Relaxed structures from a DFT study of N on O's site next to a vacancy of O in Sc2O3 (Ia-3)

They can include metastable forms, forms that only their symmetry keeps from distorting, and reference structures, such as a clean host or a free molecule. Many lattices were held, and may come from another functional. Learned potentials proposed many of the starting structures, and made any amorphous part.

A supercell with the defect (1 N, 94 O and 64 Sc atoms, charge -1), relaxed in r2SCAN:
159
Lattice="9.8337 0 -9.8337 -9.8337 -9.8337 0 -9.8337 0 -9.8337" pbc="T T T"
O -1.391 -1.293 -18.732
O -3.979 -3.523 -18.381
O -6.204 -5.847 -18.275
Sc -2.813 -4.916 -17.207
Sc -2.103 -0.001 -17.208
Sc -9.83 -7.373 -16.859
Sc -4.922 -2.461 -16.857
O -3.629 -0.937 -16.15
O -8.54 -8.895 -16.143
O -6.211 -3.979 -16.145
O -5.851 -8.437 -16.038
O -3.982 -6.304 -16.042
O -0.933 -1.391 -16.049
O -11.228 -8.548 -15.687
O -8.443 -6.206 -15.677
O -3.532 -3.623 -15.697
Sc -7.38 -2.813 -14.755
Sc -2.453 -2.107 -14.751
Sc -7.374 -7.725 -14.747
Sc -2.454 -7.012 -14.743
Sc -4.91 -4.907 -14.74
Sc 0.002 -4.914 -14.745
Sc 0.006 -0.01 -14.746
O -1.382 -3.631 -13.876
O -13.36 -8.543 -13.812
O -3.518 -8.546 -13.814
O -6.309 -6.201 -13.808
O 1.409 -1.276 -13.824
O -8.896 -8.435 -13.46
O -10.773 -6.31 -13.457
O -0.926 -6.315 -13.469
O -5.869 -3.513 -13.469
O -3.981 -1.383 -13.475
O -6.2 -8.89 -13.359
O -3.631 -5.863 -13.367
O -8.547 -3.982 -13.352
O 1.301 -3.985 -13.368
O -1.297 -0.924 -13.371
Sc -4.91 -7.366 -12.64
Sc -0.042 -2.489 -12.61
Sc -11.94 -4.918 -12.293
Sc -7.012 -4.914 -12.288
Sc -2.099 -4.889 -12.276
Sc -2.809 -0.013 -12.291
Sc 2.106 -0.003 -12.297
Sc 7.021 -0.002 -12.293
Sc -4.938 -2.425 -11.968
Sc -9.832 -7.375 -11.937
Sc -0.005 -7.367 -11.935
Sc 4.915 -2.46 -11.94
O -11.124 -8.895 -11.226
O -1.29 -8.915 -11.227
O 1.295 -5.864 -11.229
O -8.544 -5.847 -11.226
O -6.227 -0.913 -11.208
O 3.637 -0.936 -11.233
O -13.812 -8.439 -11.123
O -3.982 -8.447 -11.124
O -5.867 -6.32 -11.116
O -10.773 -3.524 -11.124
N -1.015 -3.515 -11.123
O -8.898 -1.399 -11.123
O 0.962 -1.365 -11.125
O -8.443 -8.534 -10.771
O -11.227 -6.205 -10.77
O -1.39 -6.245 -10.774
O -6.272 -3.624 -10.774
O 3.524 -3.626 -10.773
O -3.552 -1.293 -10.779
O 6.311 -1.294 -10.771
Sc -0.05 -4.865 -9.873
Sc -14.753 -9.832 -9.835
Sc -12.292 -7.728 -9.833
Sc -2.457 -7.731 -9.839
Sc -7.38 -7.026 -9.83
Sc 2.442 -7.014 -9.827
Sc -9.832 -4.916 -9.834
Sc -4.925 -4.925 -9.814
Sc -12.293 -2.813 -9.834
Sc -2.431 -2.778 -9.825
Sc -7.368 -2.103 -9.834
Sc 2.45 -2.106 -9.838
Sc 0.003 -0.003 -9.837
Sc 4.917 -0.004 -9.834
O -16.146 -8.538 -8.891
O -6.309 -8.549 -8.898
O -13.358 -6.204 -8.899
O -3.524 -6.22 -8.888
O -8.434 -3.629 -8.905
O 1.4 -3.618 -8.884
O -1.385 -1.254 -8.871
O -4.001 -3.55 -8.557
O -10.771 -8.425 -8.544
O -0.938 -8.447 -8.543
O -8.902 -6.305 -8.545
O 0.948 -6.319 -8.531
O -5.851 -1.392 -8.542
O 3.979 -1.395 -8.546
O -13.461 -8.891 -8.438
O -3.63 -8.906 -8.439
O -6.213 -5.869 -8.425
O -11.122 -3.979 -8.441
O -1.288 -3.963 -8.38
O -8.54 -0.94 -8.441
O 1.294 -0.929 -8.441
Sc -14.753 -7.37 -7.729
Sc -4.915 -7.381 -7.725
Sc -9.83 -2.459 -7.73
Sc 0.001 -2.456 -7.722
Sc -16.854 -9.83 -7.373
Sc -11.937 -9.823 -7.37
Sc -7.729 -4.917 -7.371
Sc -2.811 -4.915 -7.381
Sc 2.095 -4.918 -7.385
Sc 2.811 -0.002 -7.377
Sc -9.835 -7.372 -7.02
Sc -4.916 -2.463 -7.028
O -8.544 -8.899 -6.309
O -11.124 -5.855 -6.317
O -1.292 -5.862 -6.303
O -6.206 -3.98 -6.31
O -3.625 -0.938 -6.311
O -5.856 -8.443 -6.206
O -3.983 -6.315 -6.2
O -8.89 -3.522 -6.215
O 0.932 -3.524 -6.199
O -0.934 -1.388 -6.196
O -8.435 -6.211 -5.86
O -3.526 -3.627 -5.856
O -6.302 -1.29 -5.858
O 3.521 -1.289 -5.856
O -11.222 -8.539 -5.848
Sc -14.749 -9.831 -4.917
Sc -9.834 -9.83 -4.913
Sc -4.914 -9.832 -4.921
Sc -7.376 -7.73 -4.917
Sc -2.457 -7.026 -4.918
Sc -4.919 -4.917 -4.917
Sc -0.001 -4.92 -4.917
Sc -7.382 -2.806 -4.91
Sc -2.458 -2.105 -4.92
O -6.309 -6.209 -3.98
O -1.396 -3.628 -3.979
O 1.391 -1.291 -3.978
O -8.894 -8.442 -3.627
O -5.849 -3.523 -3.628
O -3.979 -1.394 -3.629
O -6.207 -8.898 -3.523
O -3.627 -5.853 -3.522
O -1.29 -0.94 -3.523
Sc -4.917 -7.376 -2.809
Sc 0 -2.46 -2.812
Sc -7.736 -9.828 -2.456
Sc -7.031 -4.919 -2.457
O -3.627 -3.981 -1.394
O -5.851 -6.309 -1.289
O -8.446 -8.546 -0.934
Sc -4.921 -4.918 -0.003
Sc -0.001 -0.001 -0.001
